Relaxed point defects in CdZnGe2P4 (I-4)

Each is one defect in a periodic cell, named by the atoms that it adds and removes. Nearby atoms may have rearranged, and its site needn't be the most stable one. Unless it was free, the lattice is the bulk crystal's, which may come from another functional.

One P vacancy (Cd6Ge12P23Zn6, charge +3), relaxed in r2SCAN:
47
Lattice="2.7972 -8.3916 -5.4084 2.7972 8.3916 -5.4084 8.3916 -2.7972 5.4084" pbc="T T T"
Zn 5.506 -2.879 -8.161
P 6.978 -1.414 -6.922
P 4.244 1.265 -6.877
P 4.244 -4.295 -6.787
Ge 5.389 -0.346 -5.737
Ge 5.554 -5.583 -5.375
Cd 2.793 -2.762 -5.381
Cd 8.368 -2.826 -5.356
P 9.96 -1.389 -4.059
P 4.292 4.265 -4.075
P 4.275 -6.939 -4.003
P 6.888 -4.296 -3.974
P 12.498 -4.3 -4.039
P 4.366 -1.246 -3.944
Ge 5.592 -8.388 -2.757
Zn 2.807 -5.606 -2.723
Zn 8.377 -5.619 -2.666
Ge 11.176 -2.888 -2.742
Ge 5.616 -2.826 -2.705
Zn 2.766 0.08 -2.715
Zn 8.745 -0.265 -2.454
Ge 5.38 3.145 -2.437
P 9.737 -9.685 -1.402
P 7.039 -7.158 -1.386
P 4.099 -4.102 -1.403
P 9.698 -4.099 -1.39
P 1.499 -1.475 -1.432
P 7.05 -1.485 -1.411
P 4.127 1.543 -1.397
P 9.737 1.542 -1.429
P 7.132 4.115 -1.423
Cd 5.798 -5.433 -0.156
Ge 8.44 -8.387 -0.007
Ge 8.393 -2.771 0.015
Ge 2.82 -2.744 -0.015
Cd 5.605 0.032 -0.004
Cd 11.167 -0.045 -0.025
Ge 8.37 2.745 0.029
P 9.7 -7.056 1.434
P 4.108 -1.442 1.392
P 9.672 -1.433 1.417
P 7.068 1.462 1.439
P 7.103 -4.089 1.457
Ge 8.426 -5.569 2.696
Zn 5.603 -2.717 2.688
Ge 8.38 0.012 2.723
Cd 8.396 -2.814 5.389

One P vacancy (Cd6Ge12P23Zn6, charge -3), loosely relaxed in r2SCAN:
47
Lattice="2.7972 -8.3916 -5.4084 2.7972 8.3916 -5.4084 8.3916 -2.7972 5.4084" pbc="T T T"
Zn 5.622 -2.826 -8.137
Ge 8.386 -0.054 -8.108
Zn 5.548 2.804 -8.031
P 4.243 -4.276 -6.796
P 6.859 -1.277 -6.848
P 4.246 1.226 -6.801
Cd 8.34 -2.777 -5.468
Ge 5.556 -5.616 -5.382
Cd 2.831 -2.696 -5.373
Cd 2.85 2.824 -5.423
Ge 5.589 5.538 -5.403
Ge 5.841 0.265 -5.294
Cd 8.158 2.157 -4.884
P 6.869 -4.26 -3.99
P 12.492 -4.29 -4.004
P 4.411 -1.275 -3.977
P 9.883 -1.327 -4.045
P 4.348 4.242 -3.961
P 4.266 -6.928 -3.945
Zn 8.456 0.259 -2.974
Ge 5.769 2.582 -2.872
Zn 8.363 -5.6 -2.695
Ge 11.195 -2.776 -2.748
Zn 2.857 0.011 -2.695
Zn 8.394 5.537 -2.729
Ge 5.567 -2.835 -2.645
P 7.096 -1.395 -1.55
P 9.741 -9.701 -1.438
P 7.011 -7.083 -1.393
P 9.703 -4.061 -1.431
P 1.503 -1.513 -1.443
P 9.741 1.537 -1.402
P 4.099 1.575 -1.411
P 7.026 4.1 -1.414
P 4.198 -4.238 -1.23
Ge 8.352 -2.732 -0.063
Cd 5.576 0.026 -0.062
Ge 8.394 -8.394 -0.038
Cd 0.029 -0.021 0.004
Ge 8.388 2.849 -0.031
P 7.018 -4.186 1.271
P 9.689 -7.033 1.402
P 4.109 -1.473 1.375
P 9.696 -1.457 1.393
P 7.103 1.479 1.391
Ge 8.368 -5.542 2.662
Ge 8.406 0.013 2.689

One P vacancy (Cd6Ge12P23Zn6, charge +1), loosely relaxed in r2SCAN:
47
Lattice="2.7972 -8.3916 -5.4084 2.7972 8.3916 -5.4084 8.3916 -2.7972 5.4084" pbc="T T T"
Zn 5.545 -2.775 -8.067
Ge 8.382 -0.038 -8.134
Zn 5.567 2.787 -8.143
P 4.259 -4.315 -6.813
P 6.913 -1.268 -6.826
P 4.314 1.281 -6.814
Cd 8.341 2.749 -5.457
Ge 5.598 -5.594 -5.418
Cd 8.329 -2.766 -5.407
Cd 2.855 -2.74 -5.386
Ge 5.832 0.24 -5.289
P 4.311 -6.935 -4.013
P 6.897 -4.287 -3.995
P 12.49 -4.281 -4.017
P 9.961 -1.408 -4.035
P 4.42 -1.249 -4.044
P 4.263 4.279 -4.031
Zn 2.817 -0.028 -2.767
Zn 8.372 -5.62 -2.684
Ge 5.585 -2.794 -2.737
Ge 5.53 2.898 -2.69
Zn 8.373 5.609 -2.706
Ge 11.227 -2.846 -2.647
Zn 8.696 -0.253 -2.485
P 1.459 -1.483 -1.45
P 4.127 1.5 -1.473
P 9.711 -9.692 -1.416
P 7.03 -7.14 -1.395
P 4.087 -4.101 -1.418
P 9.701 -4.118 -1.393
P 7.041 -1.506 -1.413
P 9.709 1.531 -1.431
P 7.047 4.098 -1.422
Ge 8.411 -8.386 -0.004
Ge 2.768 -2.773 -0.026
Ge 8.358 -2.821 0.001
Cd 5.57 0.02 -0.022
Cd 11.18 -0.036 -0.037
Ge 8.357 2.786 0.016
P 9.702 -7.04 1.387
P 7.031 -4.169 1.407
P 4.093 -1.473 1.382
P 9.663 -1.486 1.397
P 7.074 1.447 1.417
Ge 8.397 -5.596 2.675
Ge 8.385 -0.015 2.701
Cd 8.391 -2.795 5.399

One P vacancy (Cd6Ge12P23Zn6, charge -1), relaxed in r2SCAN:
47
Lattice="2.7972 -8.3916 -5.4084 2.7972 8.3916 -5.4084 8.3916 -2.7972 5.4084" pbc="T T T"
Zn 5.583 -2.853 -8.182
Ge 8.401 -0.06 -8.147
Zn 5.578 2.793 -8.126
P 6.886 -1.335 -6.933
P 4.264 -4.293 -6.817
P 4.267 1.271 -6.824
Ge 5.638 -5.609 -5.459
Ge 5.906 0.203 -5.46
Cd 2.888 -2.706 -5.371
Cd 8.305 -2.742 -5.419
Cd 2.818 2.771 -5.387
Ge 5.553 5.593 -5.439
Cd 7.871 2.389 -5.117
P 4.329 -6.928 -4.02
P 6.892 -4.275 -3.993
P 12.488 -4.267 -4.005
P 9.93 -1.358 -4.035
P 4.472 -1.212 -4.043
P 4.334 4.248 -4.003
Ge 5.869 2.776 -2.866
Ge 5.584 -2.812 -2.717
Ge 11.202 -2.818 -2.687
Zn 2.884 0.026 -2.737
Zn 8.391 5.573 -2.712
Zn 8.315 -5.621 -2.628
Zn 8.698 -0.194 -2.462
P 1.482 -1.468 -1.469
P 4.214 1.589 -1.52
P 9.706 -9.668 -1.428
P 4.13 -4.135 -1.352
P 9.703 -4.104 -1.389
P 7.047 -1.5 -1.408
P 9.723 1.563 -1.373
P 7.032 4.195 -1.354
P 6.919 -7.087 -1.308
Ge 8.39 -8.352 -0.018
Ge 8.326 -2.843 0.015
Cd 5.565 0.058 -0.045
Ge 8.327 2.868 0.008
P 6.964 -4.249 1.34
P 9.707 -7.02 1.389
P 4.121 -1.475 1.355
P 9.645 -1.491 1.416
P 7.065 1.484 1.428
Ge 8.381 -5.567 2.667
Ge 8.385 0.014 2.703
Cd 8.396 -2.784 5.395

One P vacancy (Cd6Ge12P23Zn6, charge +2, atomic moments summing to 0.5 μB), relaxed in r2SCAN:
47
Lattice="2.7972 -8.3916 -5.4084 2.7972 8.3916 -5.4084 8.3916 -2.7972 5.4084" pbc="T T T"
Zn 5.508 -2.84 -8.113
Ge 8.379 -0.036 -8.143
Zn 5.578 2.777 -8.129
P 6.921 -1.356 -6.893
P 4.248 -4.315 -6.798
P 4.267 1.273 -6.849
Ge 5.667 -0.002 -5.474
Ge 5.571 -5.587 -5.384
Cd 2.823 -2.759 -5.393
Cd 8.332 -2.778 -5.385
P 9.963 -1.402 -4.05
P 4.271 4.265 -4.059
P 4.295 -6.942 -3.999
P 6.892 -4.286 -3.983
P 12.5 -4.294 -4.031
P 4.371 -1.27 -3.999
Zn 8.374 -5.621 -2.684
Ge 11.205 -2.875 -2.699
Ge 5.593 -2.808 -2.719
Zn 2.803 0.019 -2.749
Zn 8.708 -0.265 -2.48
Ge 5.418 3.071 -2.503
P 9.725 -9.695 -1.408
P 7.039 -7.16 -1.401
P 4.085 -4.099 -1.415
P 9.702 -4.114 -1.397
P 1.483 -1.481 -1.441
P 7.043 -1.5 -1.407
P 4.119 1.52 -1.423
P 9.712 1.536 -1.443
P 7.099 4.127 -1.407
Cd 5.715 -5.499 -0.14
Ge 8.428 -8.389 -0.007
Ge 2.794 -2.759 -0.017
Ge 8.384 -2.796 0.005
Cd 0.008 -0.006 -0.013
Cd 5.591 0.026 -0.009
Cd 11.16 -0.04 -0.044
Ge 8.367 2.764 0.022
P 9.707 -7.054 1.41
P 7.083 -4.126 1.434
P 4.103 -1.459 1.385
P 9.672 -1.459 1.407
P 7.078 1.453 1.428
Ge 8.419 -5.588 2.686
Zn 5.597 -2.75 2.685
Ge 8.381 -0.009 2.712

One P vacancy (Cd6Ge12P23Zn6, charge -2, atomic moments summing to 0.5 μB), loosely relaxed in r2SCAN:
47
Lattice="2.7972 -8.3916 -5.4084 2.7972 8.3916 -5.4084 8.3916 -2.7972 5.4084" pbc="T T T"
Zn 5.596 -2.837 -8.162
Ge 8.403 -0.05 -8.127
Zn 5.578 2.805 -8.073
P 6.885 -1.321 -6.903
P 4.251 -4.285 -6.813
P 4.259 1.251 -6.817
Ge 5.606 -5.606 -5.43
Cd 8.32 -2.753 -5.422
Cd 2.85 -2.705 -5.377
Ge 5.868 0.199 -5.407
Cd 2.827 2.791 -5.413
Ge 5.585 5.556 -5.432
Cd 7.972 2.162 -4.885
P 4.309 -6.924 -3.989
P 6.878 -4.266 -3.986
P 12.494 -4.274 -4.007
P 4.445 -1.252 -4.019
P 9.91 -1.336 -4.039
P 4.333 4.254 -3.995
Zn 8.523 0.082 -2.785
Ge 5.82 2.734 -2.847
Zn 8.329 -5.609 -2.65
Ge 5.574 -2.825 -2.668
Ge 11.197 -2.795 -2.718
Zn 2.878 0.016 -2.727
Zn 8.396 5.559 -2.728
P 1.504 -1.49 -1.456
P 7.087 -1.432 -1.503
P 4.17 1.582 -1.476
P 9.726 -9.684 -1.438
P 9.699 -4.076 -1.411
P 9.73 1.554 -1.392
P 7.037 4.169 -1.365
P 6.951 -7.078 -1.323
P 4.192 -4.214 -1.267
Cd 5.578 0.036 -0.06
Ge 8.395 -8.374 -0.028
Ge 8.328 -2.783 -0.031
Cd 0.025 -0.002 -0.008
Ge 8.363 2.86 -0.006
P 6.983 -4.232 1.305
P 9.701 -7.029 1.401
P 4.114 -1.471 1.36
P 9.666 -1.478 1.402
P 7.076 1.487 1.412
Ge 8.379 -5.549 2.665
Ge 8.393 0.014 2.689

One P vacancy (Cd6Ge12P23Zn6, charge -4, atomic moments summing to 0.5 μB), relaxed in r2SCAN:
47
Lattice="2.7972 -8.3916 -5.4084 2.7972 8.3916 -5.4084 8.3916 -2.7972 5.4084" pbc="T T T"
Zn 5.61 -2.81 -8.105
Ge 8.392 -0.054 -8.098
Zn 5.558 2.807 -7.995
P 4.225 -4.276 -6.783
P 6.861 -1.26 -6.826
P 4.28 1.226 -6.781
Cd 8.349 -2.79 -5.477
Ge 5.566 -5.625 -5.395
Cd 2.8 -2.682 -5.375
Cd 2.864 2.827 -5.423
Ge 5.601 5.517 -5.389
Ge 5.879 0.291 -5.237
Cd 8.11 2.198 -4.845
P 6.864 -4.251 -4.001
P 12.492 -4.298 -4.01
P 9.886 -1.341 -4.042
P 4.393 -1.238 -4.029
P 4.271 -6.923 -3.936
P 4.328 4.269 -3.935
Zn 8.39 0.22 -2.997
Ge 5.809 2.603 -2.949
Zn 8.335 -5.597 -2.7
Ge 5.524 -2.817 -2.668
Ge 11.213 -2.769 -2.746
Zn 2.861 0.012 -2.71
Zn 8.405 5.534 -2.734
P 7.094 -1.383 -1.583
P 9.692 -4.055 -1.462
P 9.751 -9.705 -1.434
P 6.995 -7.076 -1.36
P 1.527 -1.528 -1.434
P 9.714 1.501 -1.413
P 4.112 1.597 -1.447
P 7.039 4.089 -1.429
P 4.214 -4.282 -1.182
Ge 8.34 -2.732 -0.078
Cd 5.574 0.035 -0.095
Ge 8.393 -8.4 -0.029
Cd 0.049 -0.03 0.007
Ge 8.387 2.829 -0.033
P 7.042 -4.193 1.279
P 9.702 -7.049 1.414
P 4.125 -1.467 1.377
P 9.699 -1.466 1.385
P 7.087 1.478 1.398
Ge 8.371 -5.56 2.678
Ge 8.41 0.008 2.679

One Cd vacancy (Cd5Ge12P24Zn6, charge -2), relaxed in r2SCAN:
47
Lattice="2.7972 -8.3916 -5.4084 2.7972 8.3916 -5.4084 8.3916 -2.7972 5.4084" pbc="T T T"
Zn 5.548 -2.716 -8.206
P 4.274 -4.283 -6.869
P 6.917 -1.291 -6.825
P 4.252 1.283 -6.842
Ge 5.526 -5.623 -5.406
Cd 2.798 -2.823 -5.411
Cd 8.391 -2.805 -5.419
Ge 5.566 -0.006 -5.415
Cd 2.801 2.788 -5.405
P 4.176 -7.108 -4.217
P 12.614 -4.09 -4.195
P 6.864 -4.282 -4.01
P 4.27 -1.332 -3.971
P 9.89 -1.33 -4
P 6.876 1.327 -4.001
P 4.311 4.272 -4.004
Ge 5.548 -8.354 -2.776
Zn 2.843 -5.692 -2.82
Ge 11.226 -2.848 -2.78
Zn 8.382 -5.602 -2.702
Ge 5.582 -2.818 -2.707
Zn 8.388 0 -2.698
Ge 5.589 2.799 -2.698
Zn 2.707 -0.05 -2.611
P 7.058 -7.124 -1.426
P 4.109 -4.129 -1.441
P 9.731 -4.093 -1.422
P 7.053 -1.517 -1.402
P 4.11 1.506 -1.404
P 9.719 1.508 -1.407
P 7.086 4.083 -1.413
P 9.89 -9.796 -1.223
P 1.318 -1.404 -1.206
Ge 8.425 -8.438 -0.039
Cd 5.616 -5.597 0.002
Ge 2.786 -2.774 -0.032
Ge 8.403 -2.806 0.005
Cd 5.586 0.008 0.022
Ge 8.444 2.836 0.034
P 9.677 -7.074 1.417
P 7.118 -4.141 1.428
P 4.106 -1.485 1.442
P 9.681 -1.463 1.428
P 7.116 1.478 1.415
Ge 8.453 -5.572 2.765
Zn 5.685 -2.745 2.78
Ge 8.34 -0.033 2.755

One Zn vacancy (Cd6Ge12P24Zn5, charge -2), loosely relaxed in r2SCAN:
47
Lattice="2.7972 -8.3916 -5.4084 2.7972 8.3916 -5.4084 8.3916 -2.7972 5.4084" pbc="T T T"
Zn 5.595 -2.813 -8.112
P 4.38 1.312 -6.962
P 4.271 -4.311 -6.792
P 6.936 -1.31 -6.821
Ge 5.553 -0.002 -5.455
Cd 2.889 2.743 -5.503
Ge 5.586 -5.644 -5.372
Cd 8.404 -2.798 -5.405
Cd 2.843 -8.303 -5.304
Cd 2.753 -2.881 -5.304
P 6.899 -4.258 -4.002
P 12.48 -4.261 -3.991
P 4.312 -1.343 -3.997
P 9.906 -1.349 -3.996
P 6.887 1.327 -4.037
P 4.313 4.267 -4.029
P 4.267 -6.803 -3.852
Ge 5.571 -8.372 -2.745
Zn 8.377 -5.594 -2.692
Ge 5.577 -2.824 -2.674
Zn 2.791 -0.019 -2.704
Zn 8.403 0.016 -2.734
Ge 5.6 2.788 -2.734
Ge 11.205 -2.8 -2.65
P 4.005 -4.131 -1.565
P 9.719 -9.666 -1.38
P 7.048 -7.105 -1.406
P 9.727 -4.125 -1.369
P 1.426 -1.467 -1.38
P 7.085 -1.5 -1.428
P 4.136 1.499 -1.418
P 9.73 1.508 -1.41
P 7.068 4.083 -1.42
Cd 5.518 -5.532 -0.096
Ge 2.835 -2.805 -0.061
Ge 8.404 -8.331 0.047
Ge 8.393 -2.794 0
Cd 5.607 -0.011 -0.004
Ge 8.399 2.795 -0.002
P 7.062 -4.114 1.385
P 4.09 -1.469 1.404
P 9.713 -1.449 1.388
P 7.103 1.464 1.417
P 9.711 -7.151 1.573
Ge 8.394 -5.587 2.665
Zn 5.6 -2.773 2.707
Ge 8.405 -0.006 2.714

One Ge vacancy (Cd6Ge11P24Zn6, charge -4), relaxed in r2SCAN:
47
Lattice="2.7972 -8.3916 -5.4084 2.7972 8.3916 -5.4084 8.3916 -2.7972 5.4084" pbc="T T T"
Zn 5.693 -2.882 -8.219
Ge 8.386 -0.03 -8.104
Zn 5.553 2.8 -8.023
P 4.271 -4.301 -6.818
P 6.957 -1.37 -6.831
P 4.284 1.254 -6.717
Ge 5.574 -5.735 -5.462
Cd 8.508 -2.938 -5.52
Cd 2.805 -2.797 -5.407
Cd 13.977 -2.795 -5.395
Ge 11.171 -0.004 -5.416
Ge 5.466 5.619 -5.373
Ge 5.758 -0.019 -5.349
Cd 8.252 2.713 -5.274
Cd 2.924 2.917 -5.294
P 6.85 -4.296 -4.055
P 12.524 -4.291 -3.951
P 9.909 -1.374 -4
P 4.322 -1.334 -4.006
P 4.244 -6.921 -3.92
P 4.502 4.224 -3.883
P 6.739 1.348 -3.836
Zn 8.383 -5.605 -2.765
Zn 8.349 0.021 -2.814
Ge 5.581 -2.841 -2.712
Ge 11.252 -2.797 -2.689
Zn 2.869 0.086 -2.651
Ge 11.153 2.805 -2.68
Zn 8.301 5.56 -2.616
P 7.025 3.916 -1.569
P 1.459 -1.437 -1.478
P 4.157 1.679 -1.549
P 9.721 -9.667 -1.43
P 7.036 -7.064 -1.394
P 4.093 -4.063 -1.357
P 9.714 -4.087 -1.428
P 7.04 -1.502 -1.421
P 9.729 1.462 -1.398
Cd 5.494 0.122 -0.125
Ge 8.4 2.909 -0.081
Ge 8.367 -2.79 -0.012
P 7.124 1.49 1.342
P 9.664 -7.058 1.425
P 7.074 -4.123 1.408
P 4.101 -1.434 1.373
P 9.686 -1.439 1.377
Ge 8.396 0.035 2.675

One Ge vacancy (Cd6Ge11P24Zn6, charge -3, atomic moments summing to 0.6 μB), relaxed in r2SCAN:
47
Lattice="2.7972 -8.3916 -5.4084 2.7972 8.3916 -5.4084 8.3916 -2.7972 5.4084" pbc="T T T"
Cd 5.592 0.002 -10.802
Zn 5.669 -2.876 -8.152
Ge 8.382 -0.032 -8.102
Zn 5.558 2.798 -8.036
P 4.268 -4.304 -6.798
P 6.96 -1.362 -6.805
P 4.271 1.256 -6.746
Cd 8.507 -2.951 -5.519
Ge 5.575 -5.737 -5.447
Cd 2.799 -2.784 -5.402
Ge 5.718 0 -5.362
Ge 11.174 -0.007 -5.41
Ge 5.525 5.6 -5.383
Cd 8.301 2.734 -5.324
Cd 2.854 2.847 -5.34
P 6.853 -4.299 -4.057
P 9.889 -1.371 -4.008
P 4.317 -1.322 -4.003
P 4.414 4.204 -3.956
P 4.248 -6.927 -3.921
P 12.533 -4.285 -3.949
P 6.772 1.392 -3.882
Zn 8.38 -5.606 -2.764
Zn 8.359 0.036 -2.761
Ge 5.599 -2.824 -2.729
Ge 11.23 -2.803 -2.692
Ge 11.169 2.803 -2.688
Zn 2.868 0.075 -2.629
Zn 8.344 5.565 -2.607
P 4.146 1.689 -1.554
P 7.056 3.925 -1.575
P 9.731 -9.663 -1.417
P 7.051 -7.08 -1.405
P 4.117 -4.068 -1.386
P 9.706 -4.089 -1.429
P 1.465 -1.463 -1.449
P 7.035 -1.487 -1.417
P 9.718 1.493 -1.393
Cd 5.48 0.123 -0.123
Ge 8.391 2.912 -0.051
Ge 8.37 -2.787 -0.013
P 7.115 1.484 1.345
P 9.673 -7.061 1.423
P 7.083 -4.122 1.405
P 9.673 -1.459 1.403
P 4.111 -1.444 1.391
Ge 8.394 0.039 2.685

One interstitial P atom (Cd6Ge12P25Zn6, charge +1), loosely relaxed in r2SCAN:
49
Lattice="2.7972 -8.3916 -5.4084 2.7972 8.3916 -5.4084 8.3916 -2.7972 5.4084" pbc="T T T"
P 4.499 -3.474 -8.523
Zn 6.563 -2.729 -8.085
P 4.236 1.358 -6.779
P 3.782 -4.402 -6.71
P 7.172 -1.085 -6.736
Ge 5.528 -5.541 -5.5
Cd 8.468 -2.82 -5.396
Ge 5.575 0.027 -5.443
Ge 11.159 -0.02 -5.405
Cd 2.799 8.227 -5.281
P 4.601 4.16 -4.189
P 6.878 -4.25 -4.099
P 4.288 -6.908 -4.047
P 4.295 -1.303 -4.038
P 9.868 -1.32 -3.971
P 6.955 1.262 -4.046
P 12.256 -4.322 -3.896
Ge 5.715 -8.272 -2.777
Zn 8.392 -5.536 -2.756
Ge 5.621 -2.785 -2.802
Ge 5.673 2.696 -2.784
Zn 2.786 -5.592 -2.723
Zn 2.722 -0.013 -2.74
Zn 8.378 -0.026 -2.693
Ge 11.125 2.779 -2.696
Zn 8.297 5.524 -2.735
Ge 11.112 -2.71 -2.597
P 4.211 -4.101 -1.528
P 4.032 1.564 -1.532
P 6.993 4.034 -1.46
P 7.152 -7.039 -1.438
P 9.62 -4.025 -1.404
P 1.457 -1.539 -1.421
P 6.994 -1.473 -1.437
P 9.665 1.5 -1.402
P 9.578 -9.907 -1.293
Ge 2.955 -2.781 -0.141
Cd 5.495 0.07 -0.109
Cd 5.605 -5.608 -0.045
Ge 8.278 -2.768 -0.001
Ge 8.254 2.739 -0.03
Cd 10.996 -5.444 0.128
Cd 11.104 0.078 0.1
P 9.628 -7.078 1.444
P 7.045 -4.142 1.412
P 9.591 -1.48 1.417
P 4.135 -1.441 1.365
P 6.983 1.413 1.41
Ge 8.115 -0.216 2.726

One interstitial P atom (Cd6Ge12P25Zn6, charge +3), relaxed in r2SCAN:
49
Lattice="2.7972 -8.3916 -5.4084 2.7972 8.3916 -5.4084 8.3916 -2.7972 5.4084" pbc="T T T"
Zn 5.591 -2.785 -8.141
Ge 8.191 0.022 -8.147
Zn 5.572 2.784 -8.105
P 4.32 -4.263 -6.805
P 6.861 -1.307 -6.812
P 4.262 1.297 -6.829
Ge 5.604 -5.59 -5.418
Cd 2.818 -2.822 -5.391
Cd 8.369 -2.774 -5.436
Ge 5.559 0.006 -5.414
Cd 2.85 2.853 -5.443
Cd 2.789 8.241 -5.352
Cd 8.34 2.878 -5.333
Ge 11.16 -0.001 -5.222
P 4.208 -6.892 -4.067
P 6.884 -4.252 -4.023
P 12.392 -4.314 -3.972
P 4.305 -1.34 -4.004
P 6.891 1.312 -4.013
P 4.334 4.326 -4.016
P 9.833 -1.366 -3.947
P 8.383 -8.389 -2.778
Ge 5.587 2.8 -2.765
Zn 8.36 -5.413 -2.657
Ge 5.606 -2.795 -2.742
Ge 11.166 -2.795 -2.672
Zn 2.835 -0.022 -2.737
Zn 8.369 0.019 -2.705
Ge 11.193 2.789 -2.675
Zn 8.429 5.426 -2.685
P 4.152 -4.098 -1.456
P 4.101 1.547 -1.468
P 9.718 -9.622 -1.419
P 7.037 -7.154 -1.43
P 1.495 -1.481 -1.432
P 7.112 -1.548 -1.447
P 9.701 1.491 -1.414
P 7.002 4.076 -1.414
P 9.754 -4.09 -1.349
Cd 5.603 0.002 -0.273
Ge 2.818 -2.821 -0.076
Ge 8.362 2.81 -0.064
Ge 8.433 -2.778 0.013
P 7.156 -4.138 1.401
P 9.791 -1.469 1.378
P 9.713 -7.035 1.463
P 4.133 -1.382 1.493
P 7.072 1.389 1.543
Ge 8.59 -0.031 2.701

One interstitial P atom (Cd6Ge12P25Zn6, charge -1), loosely relaxed in r2SCAN:
49
Lattice="2.7972 -8.3916 -5.4084 2.7972 8.3916 -5.4084 8.3916 -2.7972 5.4084" pbc="T T T"
Zn 5.621 -2.768 -8.1
P 4.307 1.282 -6.855
P 4.296 -4.256 -6.83
P 6.948 -1.276 -6.815
Cd 2.911 -8.393 -5.354
Ge 5.604 -5.57 -5.436
Cd 8.409 -2.757 -5.371
Ge 5.59 -0.012 -5.413
Ge 11.032 -0.106 -5.217
P 4.343 -6.887 -3.993
P 6.918 -4.282 -3.99
P 12.512 -4.21 -3.955
P 4.302 -1.372 -4.012
P 6.851 1.345 -4
P 4.26 4.291 -4.043
P 9.713 -1.308 -3.757
Zn 8.289 5.426 -2.954
Zn 2.805 -0.03 -2.755
Ge 5.622 -8.388 -2.725
Zn 2.822 -5.599 -2.724
Zn 8.462 -5.626 -2.734
Ge 5.592 -2.83 -2.702
Ge 11.163 -2.795 -2.668
Ge 5.514 2.794 -2.744
Zn 8.236 0.057 -2.562
P 1.431 -1.494 -1.483
P 4.068 1.503 -1.462
P 6.964 4.159 -1.525
P 7.139 -7.162 -1.429
P 4.11 -4.102 -1.405
P 9.709 -4.097 -1.387
P 9.687 1.588 -1.447
P 6.978 -1.518 -1.338
P 9.239 -10.197 -0.931
Cd 5.61 -5.677 -0.081
Ge 2.747 -2.766 -0.06
Cd 11.24 0.067 -0.149
Ge 8.435 3.02 -0.121
Cd 11.149 -5.638 -0.002
Ge 8.397 -2.767 0.003
Cd 5.621 0.148 -0.011
P 7.245 1.662 1.245
P 7.129 -4.196 1.325
P 9.851 -1.466 1.279
P 4.054 -1.418 1.299
P 9.674 -7.12 1.42
Ge 8.615 0.138 2.429
Ge 8.393 -5.615 2.639
P 6.579 -0.735 2.666

One interstitial P atom (Cd6Ge12P25Zn6, charge -3), loosely relaxed in r2SCAN:
49
Lattice="2.7972 -8.3916 -5.4084 2.7972 8.3916 -5.4084 8.3916 -2.7972 5.4084" pbc="T T T"
Cd 5.607 -0.086 -10.725
Zn 5.569 -2.88 -8.094
P 4.37 1.242 -6.991
P 6.93 -1.329 -6.825
P 4.414 -4.302 -6.618
Cd 2.95 2.815 -5.665
Cd 8.486 -2.852 -5.562
Ge 5.824 -5.621 -5.41
Ge 5.589 0.013 -5.44
Ge 11.132 -0.148 -5.284
Cd 3.001 -2.743 -5.222
P 8.919 -6.115 -4.385
P 6.921 1.365 -4.073
P 4.287 4.271 -4.07
P 4.402 -6.916 -4.03
P 7.322 -4.51 -4.035
P 12.437 -4.414 -4.005
P 9.832 -1.433 -3.915
P 4.298 -1.124 -3.885
Ge 5.685 -2.864 -2.959
Zn 2.884 -5.552 -2.769
Zn 2.656 0.179 -2.781
Ge 5.606 2.813 -2.775
Ge 5.614 -8.395 -2.692
Ge 11.205 -2.906 -2.728
Zn 8.363 0.003 -2.698
Zn 8.942 -6.122 -2.129
Ge 10.707 -7.79 -2.048
P 7.181 4.097 -1.596
P 4.152 -4.012 -1.484
P 7.052 -1.569 -1.511
P 1.463 -1.465 -1.473
P 4.139 1.454 -1.533
P 9.722 1.545 -1.486
P 9.705 -9.769 -1.269
P 7.047 -7.18 -1.265
P 9.865 -4.158 -1.326
Ge 8.484 -2.789 -0.155
Ge 2.807 -2.766 -0.058
Cd 5.59 -5.491 -0.032
Cd 5.682 -0.034 -0.016
Ge 8.233 2.641 0.051
P 9.764 -1.38 1.129
P 8.273 0.219 1.153
P 7.176 -4.05 1.316
P 9.685 -7.071 1.384
P 4.099 -1.426 1.369
Ge 8.388 -5.575 2.63
Zn 5.658 -2.733 2.608

One interstitial P atom (Cd6Ge12P25Zn6, charge +2, atomic moments summing to 0.5 μB), loosely relaxed in r2SCAN:
49
Lattice="2.7972 -8.3916 -5.4084 2.7972 8.3916 -5.4084 8.3916 -2.7972 5.4084" pbc="T T T"
Zn 5.593 -2.785 -8.155
Ge 8.198 0.016 -8.146
Zn 5.582 2.791 -8.109
P 4.324 -4.268 -6.832
P 6.855 -1.315 -6.816
P 4.266 1.3 -6.833
Cd 8.387 -2.777 -5.451
Cd 2.847 2.856 -5.453
Ge 5.605 -5.585 -5.427
Cd 2.829 -2.822 -5.418
Ge 5.561 0.004 -5.416
Cd 8.33 2.893 -5.335
Cd 2.811 8.248 -5.349
Ge 11.166 -0.003 -5.217
P 4.216 -6.88 -4.07
P 12.412 -4.299 -3.99
P 6.884 -4.242 -4.026
P 4.297 -1.335 -4.007
P 6.883 1.318 -4.011
P 4.335 4.315 -4.021
P 9.84 -1.367 -3.94
P 8.373 -8.412 -2.674
Zn 8.361 -5.435 -2.677
Ge 5.597 -2.793 -2.742
Ge 11.181 -2.807 -2.678
Zn 2.81 -0.018 -2.747
Zn 8.376 0.029 -2.698
Ge 5.587 2.808 -2.745
Ge 11.203 2.789 -2.694
Zn 8.432 5.411 -2.695
P 7.098 -1.533 -1.452
P 4.092 1.532 -1.473
P 9.726 -9.645 -1.407
P 7.013 -7.152 -1.408
P 4.133 -4.077 -1.442
P 9.746 -4.092 -1.363
P 1.491 -1.488 -1.437
P 9.717 1.512 -1.425
P 7.032 4.062 -1.403
Cd 5.592 0.002 -0.235
Ge 2.825 -2.772 -0.041
Ge 8.425 -2.772 -0.003
Ge 8.361 2.759 -0.023
P 9.728 -7.034 1.449
P 7.165 -4.137 1.389
P 9.778 -1.462 1.36
P 4.171 -1.386 1.519
P 7.009 1.366 1.52
Ge 8.561 -0.023 2.686
